Relaxed structures from a DFT study of the reaction O-H* + VO(OiPr)3 → O-VO(OiPr)2* + iPrOH (first ligand exchange) on α-cristobalite SiO2(101) with 4.9 single silanols per nm²

They can include metastable forms and reference structures, such as a clean host or a free molecule. Learned potentials proposed many of the starting structures, and made any amorphous part.

A slab (C6H29O67Si32V), relaxed in r2SCAN+rVV10 with the first 40 atoms held:
135
Lattice="12.8567 0 0 -2.0524 12.6918 0 0 0 25" pbc="T T F"
H 7.08 2.814 6
H 3.353 5.987 6
H -0.375 9.16 6
H 8.755 12.333 6
H 1.73 0.184 6.474
H 10.859 3.357 6.474
H 7.132 6.53 6.474
H 3.405 9.703 6.474
O 5.86 1.102 7.332
O 2.133 4.275 7.332
O 11.262 7.448 7.332
O 7.535 10.621 7.332
Si 6.589 2.542 7.355
Si 2.862 5.715 7.355
Si -0.866 8.888 7.355
Si 8.264 12.061 7.355
Si 2.254 0.295 7.843
O 9.267 0.518 7.774
Si 11.383 3.467 7.843
O 5.539 3.691 7.774
Si 7.656 6.64 7.843
O 1.812 6.864 7.774
Si 3.929 9.813 7.843
O 10.941 10.037 7.774
O 0 2.816 7.898
O 9.129 5.989 7.898
O 5.402 9.162 7.898
O 1.675 12.335 7.898
Si 5.232 0.017 8.345
O 2.383 1.84 8.29
Si 1.505 3.19 8.345
O 11.512 5.013 8.29
Si 10.634 6.363 8.345
O 7.785 8.186 8.29
Si 6.907 9.536 8.345
O 4.058 11.358 8.29
O 7.806 2.577 8.414
O 4.078 5.75 8.414
O 0.351 8.923 8.414
O 9.481 12.096 8.414
Si 9.109 1.721 8.85
Si 10.774 11.238 8.846
O 10.408 2.679 8.862
Si 5.378 4.891 8.854
O 6.68 5.846 8.864
Si 1.649 8.065 8.853
O 2.953 9.019 8.865
O -0.773 12.186 8.867
O 5.253 0.641 9.84
O 1.529 3.836 9.818
O 10.676 7.005 9.822
O 6.927 10.16 9.832
O 10.512 10.662 10.331
O 8.946 1.15 10.35
O 5.193 4.312 10.353
O 1.446 7.497 10.353
O 0.142 2.109 11.227
O 9.223 5.32 11.209
O 1.779 11.635 11.221
Si 4.619 0.361 11.299
Si 0.886 3.548 11.263
Si 10.008 6.736 11.258
O 5.509 8.486 11.275
Si 6.289 9.906 11.29
O -0.161 4.725 11.623
O 8.983 7.929 11.605
O 5.279 11.112 11.644
O 3.602 1.554 11.692
Si 11.054 10.823 11.843
Si 9.438 1.362 11.879
Si 5.683 4.506 11.886
Si 1.936 7.667 11.887
O -0.335 10.159 11.938
O 10.907 0.744 12.129
O 7.162 3.9 12.114
O 3.412 7.057 12.086
O 9.559 2.928 12.263
O 5.79 6.067 12.28
O 2.032 9.225 12.318
Si 1.174 10.59 12.299
O -1.644 12.374 12.262
O 5.773 0.333 12.432
Si 12.464 1.082 12.37
O 2.061 3.587 12.367
Si 8.704 4.291 12.354
O 11.165 6.738 12.39
Si 4.948 7.442 12.387
O 7.465 9.917 12.401
O 8.373 0.606 12.82
Si 3.365 2.727 12.79
O 4.657 3.701 12.844
Si -0.378 5.867 12.751
O 0.901 6.854 12.831
Si 8.773 9.044 12.762
O 10.052 10.036 12.84
Si 5.099 12.242 12.795
O 1.227 11.331 13.737
O -0.149 1.769 13.829
O 8.914 5.001 13.812
O 5.068 8.093 13.868
H 0.766 1.755 14.149
O 2.947 2.132 14.237
H 9.819 4.962 14.154
O -0.727 5.166 14.182
H 8.683 7.369 14.235
H 5.951 8.26 14.214
O 8.484 8.311 14.185
H -0.365 4.287 14.335
O 5.055 11.615 14.28
H 4.473 10.877 14.5
H 3.519 1.534 14.749
H 6.126 1.813 14.682
H -1.067 9.279 14.837
H 0.516 8.51 15.102
V 1.703 11.362 15.445
C -0.44 8.765 15.566
C 5.989 2.011 15.746
O 2.885 10.33 15.68
H -0.934 7.833 15.846
O 4.302 0.302 15.858
H 5.269 2.824 15.862
H 6.948 2.339 16.151
O 0.316 10.904 16.396
H 4.217 12.665 16.351
C 5.529 0.767 16.477
C -0.218 9.627 16.797
H -1.183 9.873 17.255
H 1.666 8.76 17.375
C 0.694 8.982 17.819
C 5.248 1.007 17.946
H 4.481 1.773 18.067
H 0.252 8.047 18.166
H 4.908 0.09 18.43
H 6.158 1.344 18.445
H 0.837 9.638 18.678

A slab (C6H29O67Si32V), relaxed in r2SCAN+rVV10 with the first 40 atoms held:
135
Lattice="12.8567 0 0 -2.0524 12.6918 0 0 0 25" pbc="T T F"
H 7.08 2.814 6
H 3.353 5.987 6
H -0.375 9.16 6
H 8.755 12.333 6
H 1.73 0.184 6.474
H 10.859 3.357 6.474
H 7.132 6.53 6.474
H 3.405 9.703 6.474
O 5.86 1.102 7.332
O 2.133 4.275 7.332
O 11.262 7.448 7.332
O 7.535 10.621 7.332
Si 6.589 2.542 7.355
Si 2.862 5.715 7.355
Si -0.866 8.888 7.355
Si 8.264 12.061 7.355
Si 2.254 0.295 7.843
O 9.267 0.518 7.774
Si 11.383 3.467 7.843
O 5.539 3.691 7.774
Si 7.656 6.64 7.843
O 1.812 6.864 7.774
Si 3.929 9.813 7.843
O 10.941 10.037 7.774
O 0 2.816 7.898
O 9.129 5.989 7.898
O 5.402 9.162 7.898
O 1.675 12.335 7.898
Si 5.232 0.017 8.345
O 2.383 1.84 8.29
Si 1.505 3.19 8.345
O 11.512 5.013 8.29
Si 10.634 6.363 8.345
O 7.785 8.186 8.29
Si 6.907 9.536 8.345
O 4.058 11.358 8.29
O 7.806 2.577 8.414
O 4.078 5.75 8.414
O 0.351 8.923 8.414
O 9.481 12.096 8.414
Si 9.109 1.721 8.847
Si 1.648 8.065 8.847
Si 10.775 11.239 8.843
O 10.407 2.68 8.861
Si 5.377 4.891 8.856
O 6.68 5.846 8.864
O 2.953 9.017 8.867
O -0.771 12.185 8.866
O 5.278 0.644 9.838
O 1.552 3.843 9.815
O 10.656 6.999 9.829
O 6.919 10.137 9.843
O 8.958 1.126 10.337
O 1.421 7.494 10.342
O 10.52 10.665 10.329
O 5.183 4.315 10.354
O 0.183 2.09 11.192
O 1.876 11.59 11.21
Si 4.673 0.339 11.301
Si 0.92 3.529 11.258
O 9.236 5.335 11.269
Si 10.03 6.743 11.293
Si 6.336 9.889 11.327
O 5.55 8.472 11.36
O -0.136 4.689 11.633
O 3.623 1.499 11.704
O 9.032 7.946 11.679
O 5.32 11.089 11.695
Si -1.742 10.827 11.819
Si 9.485 1.352 11.852
Si 5.705 4.471 11.882
Si 1.955 7.624 11.859
O -0.275 10.149 11.86
O 3.433 7.003 11.988
O 10.955 0.722 12.084
O 7.181 3.844 12.053
O 9.607 2.919 12.209
O -1.57 12.377 12.238
Si 12.507 1.067 12.338
O 5.81 6.024 12.313
O 2.076 9.176 12.327
Si 1.229 10.55 12.263
O 5.826 0.331 12.436
O 2.096 3.549 12.363
Si 8.71 4.255 12.36
O 11.222 6.725 12.388
Si 4.949 7.384 12.402
O 7.535 9.93 12.406
O 8.435 0.606 12.815
Si 3.394 2.684 12.789
O 4.689 3.651 12.841
Si -0.342 5.834 12.759
O 0.95 6.808 12.828
Si 8.853 9.09 12.818
Si 5.157 12.252 12.814
O 10.148 10.059 12.854
O 1.24 11.291 13.709
O -0.126 1.764 13.796
O 8.813 4.86 13.861
O 5.082 7.923 13.928
H 0.782 1.743 14.133
O 2.98 2.088 14.241
O -0.661 5.141 14.197
H 9.694 5.066 14.196
H -0.407 4.216 14.295
H 4.429 8.53 14.291
O 8.725 8.474 14.308
O 5.125 11.677 14.318
H 7.916 8 14.518
H -0.553 8.934 14.559
H 4.458 11.037 14.606
H 3.544 1.457 14.714
H 6.172 1.715 14.755
H 0.984 8.3 15.201
C -0.062 8.5 15.435
O 3.043 10.18 15.438
V 1.81 11.206 15.376
H -0.546 7.546 15.649
C 5.981 1.914 15.809
O 4.369 0.129 15.857
H 5.225 2.698 15.891
H 10.743 10.223 16.076
H 6.907 2.284 16.252
O 0.49 10.672 16.367
C 5.542 0.658 16.532
H 4.272 12.59 16.454
C -0.194 9.428 16.626
C 11.222 9.767 16.945
H 10.676 8.854 17.188
H 0.301 8.99 17.501
H 11.158 10.453 17.789
C 5.171 0.899 17.98
H 4.365 1.632 18.049
H 6.036 1.283 18.522
H 2.793 12.667 18.459

A slab (C6H29O67Si32V), relaxed in r2SCAN+rVV10 with the first 40 atoms held:
135
Lattice="12.8567 0 0 -2.0524 12.6918 0 0 0 25" pbc="T T F"
H 7.08 2.814 6
H 3.353 5.987 6
H -0.375 9.16 6
H 8.755 12.333 6
H 1.73 0.184 6.474
H 10.859 3.357 6.474
H 7.132 6.53 6.474
H 3.405 9.703 6.474
O 5.86 1.102 7.332
O 2.133 4.275 7.332
O 11.262 7.448 7.332
O 7.535 10.621 7.332
Si 6.589 2.542 7.355
Si 2.862 5.715 7.355
Si -0.866 8.888 7.355
Si 8.264 12.061 7.355
Si 2.254 0.294 7.843
O 9.266 0.518 7.774
Si 11.383 3.467 7.843
O 5.539 3.691 7.774
Si 7.656 6.64 7.843
O 1.812 6.864 7.774
Si 3.929 9.813 7.843
O 10.942 10.037 7.774
O 0 2.816 7.898
O 9.129 5.989 7.898
O 5.402 9.162 7.898
O 1.675 12.335 7.898
Si 5.232 0.017 8.345
O 2.383 1.84 8.29
Si 1.505 3.19 8.345
O 11.512 5.013 8.29
Si 10.634 6.363 8.345
O 7.785 8.186 8.29
Si 6.907 9.536 8.345
O 4.058 11.358 8.29
O 7.806 2.577 8.414
O 4.078 5.75 8.414
O 0.351 8.923 8.414
O 9.48 12.096 8.414
Si 9.109 1.721 8.849
Si 10.774 11.237 8.849
O 10.408 2.679 8.863
Si 5.378 4.891 8.852
O 6.679 5.848 8.864
Si 1.65 8.065 8.857
O 2.954 9.019 8.864
O -0.775 12.187 8.866
O 5.254 0.647 9.829
O 1.542 3.832 9.823
O 10.674 7.011 9.82
O 6.901 10.165 9.834
O 8.945 1.15 10.35
O 5.196 4.3 10.346
O 10.519 10.662 10.334
O 1.463 7.504 10.363
O 0.133 2.13 11.234
O 9.201 5.347 11.206
Si 4.605 0.397 11.283
Si 0.889 3.562 11.268
Si 9.999 6.756 11.255
O 5.486 8.528 11.322
Si 6.277 9.94 11.304
O 1.775 11.669 11.261
O 3.587 1.604 11.625
O -0.15 4.752 11.608
O 8.983 7.958 11.598
O 5.28 11.155 11.673
Si 11.068 10.831 11.846
Si 9.445 1.38 11.873
Si 5.683 4.513 11.876
Si 1.935 7.688 11.903
O -0.319 10.181 11.944
O 10.908 0.757 12.13
O 7.161 3.907 12.121
O 3.406 7.07 12.137
O 9.566 2.949 12.238
O 5.791 6.078 12.241
Si 8.704 4.307 12.349
O 2.038 9.243 12.333
Si 1.184 10.618 12.349
O -1.641 12.388 12.251
O 5.781 0.441 12.393
Si 12.466 1.091 12.371
O 2.048 3.595 12.396
O 11.154 6.745 12.389
Si 4.949 7.448 12.41
O 7.47 9.96 12.395
Si -0.382 5.882 12.745
O 8.382 0.636 12.829
Si 3.368 2.734 12.766
O 4.652 3.72 12.842
O 0.886 6.88 12.84
Si 8.771 9.074 12.756
O 10.059 10.049 12.842
Si 5.072 12.315 12.781
O -0.147 1.769 13.834
O 8.923 5 13.814
O 1.24 11.356 13.783
O 5.111 8.03 13.915
H 9.833 4.974 14.142
H 0.757 1.704 14.172
O 3.021 2.06 14.202
O -0.733 5.16 14.166
H 6.003 8.255 14.209
O 8.437 8.34 14.169
H -0.373 4.277 14.307
H 8.704 7.418 14.256
O 4.884 11.676 14.253
H 6.835 2.461 14.433
H 3.623 1.387 14.557
H 1.619 10.91 14.563
H 2.949 8.129 15.199
H 1.224 8.485 15.445
C 6.924 2.494 15.519
O 5.195 0.812 15.663
V 3.92 11.922 15.732
H 7.725 1.818 15.831
H 4.825 2.79 15.843
H 7.2 3.511 15.801
C 2.181 8.323 15.947
O 2.7 10.653 15.898
C 5.614 2.106 16.174
H 2.082 7.442 16.583
C 2.548 9.528 16.79
O 4.883 11.846 16.978
H 3.517 9.371 17.275
H 0.539 10.071 17.34
C 5.667 2.079 17.685
C 1.499 9.885 17.824
H 6.437 1.39 18.033
H 4.705 1.777 18.1
H 5.904 3.078 18.057
H 1.792 10.776 18.381
H 1.377 9.061 18.529

A slab (C6H29O67Si32V), relaxed in r2SCAN+rVV10 with the first 40 atoms held:
135
Lattice="12.8567 0 0 -2.0524 12.6918 0 0 0 25" pbc="T T F"
H 7.08 2.814 6
H 3.353 5.987 6
H -0.375 9.16 6
H 8.755 12.333 6
H 1.73 0.184 6.474
H 10.859 3.357 6.474
H 7.132 6.53 6.474
H 3.405 9.703 6.474
O 5.86 1.102 7.332
O 2.133 4.275 7.332
O 11.262 7.448 7.332
O 7.535 10.621 7.332
Si 6.589 2.542 7.355
Si 2.862 5.715 7.355
Si -0.866 8.888 7.355
Si 8.264 12.061 7.355
Si 2.254 0.294 7.843
O 9.266 0.518 7.774
Si 11.383 3.467 7.843
O 5.539 3.691 7.774
Si 7.656 6.64 7.843
O 1.812 6.864 7.774
Si 3.929 9.813 7.843
O 10.942 10.037 7.774
O 0 2.816 7.898
O 9.129 5.989 7.898
O 5.402 9.162 7.898
O 1.675 12.335 7.898
Si 5.232 0.017 8.345
O 2.383 1.84 8.29
Si 1.505 3.19 8.345
O 11.512 5.013 8.29
Si 10.634 6.363 8.345
O 7.785 8.186 8.29
Si 6.907 9.536 8.345
O 4.058 11.358 8.29
O 7.806 2.577 8.414
O 4.078 5.75 8.414
O 0.351 8.923 8.414
O 9.48 12.096 8.414
Si 10.776 11.238 8.845
Si 9.107 1.719 8.851
O 10.407 2.677 8.864
Si 5.376 4.892 8.855
O 6.68 5.846 8.865
Si 1.648 8.066 8.853
O 2.955 9.017 8.865
O -0.773 12.189 8.865
O 5.269 0.644 9.831
O 1.55 3.832 9.823
O 10.651 6.995 9.83
O 6.935 10.158 9.834
O 8.939 1.134 10.348
O 10.535 10.659 10.329
O 5.177 4.33 10.358
O 1.431 7.509 10.354
O 0.139 2.12 11.213
O 1.824 11.628 11.245
Si 4.637 0.364 11.285
Si 0.902 3.546 11.267
O 9.241 5.324 11.276
Si 10.019 6.745 11.291
O 5.519 8.483 11.286
Si 6.318 9.893 11.296
O 3.605 1.552 11.644
O -0.132 4.731 11.626
O 9.005 7.943 11.659
O 5.29 11.086 11.662
Si -1.753 10.834 11.831
Si 9.453 1.339 11.871
Si 5.682 4.495 11.888
Si 1.947 7.662 11.88
O -0.287 10.17 11.921
O 3.423 7.03 12.028
O 10.926 0.725 12.099
O 7.158 3.873 12.071
O -1.596 12.392 12.228
Si 12.479 1.077 12.348
O 9.552 2.902 12.256
O 5.784 6.047 12.331
O 2.071 9.211 12.34
Si 1.217 10.589 12.333
O 5.816 0.394 12.395
O 2.064 3.555 12.392
Si 8.693 4.265 12.376
O 11.205 6.746 12.391
Si 4.95 7.426 12.377
O 7.483 9.906 12.412
O 8.415 0.552 12.83
Si 3.378 2.693 12.771
O 4.662 3.679 12.844
Si -0.351 5.865 12.762
O 0.931 6.851 12.844
Si 8.825 9.083 12.805
O 10.096 10.077 12.836
Si 5.096 12.246 12.771
O -0.151 1.758 13.813
O 1.284 11.339 13.765
O 8.801 4.891 13.87
O 5.139 8.036 13.877
H 5.001 8.981 14
H 0.75 1.694 14.161
O 3.032 2.021 14.21
H 9.681 5.115 14.195
O -0.675 5.159 14.192
O 4.889 11.541 14.219
H -0.407 4.239 14.294
O 8.705 8.449 14.286
H 6.688 2.418 14.404
H 3.592 1.295 14.521
H 7.942 7.892 14.463
H 1.604 10.855 14.548
H 2.788 7.929 15.227
C 6.863 2.413 15.48
H 1.099 8.43 15.45
O 5.219 0.664 15.692
H 7.706 1.751 15.701
V 3.934 11.777 15.719
H 7.134 3.427 15.778
O 2.723 10.496 15.854
H 4.783 2.616 15.97
C 2.037 8.211 15.966
C 5.621 1.958 16.219
H 1.867 7.359 16.626
C 2.494 9.408 16.776
O 4.904 11.664 16.956
H 3.451 9.197 17.264
H 0.532 10.114 17.311
C 5.791 1.889 17.72
C 1.475 9.862 17.801
H 6.613 1.224 17.989
H 6.016 2.885 18.103
H 4.877 1.536 18.199
H 1.835 10.737 18.343
H 1.287 9.062 18.518
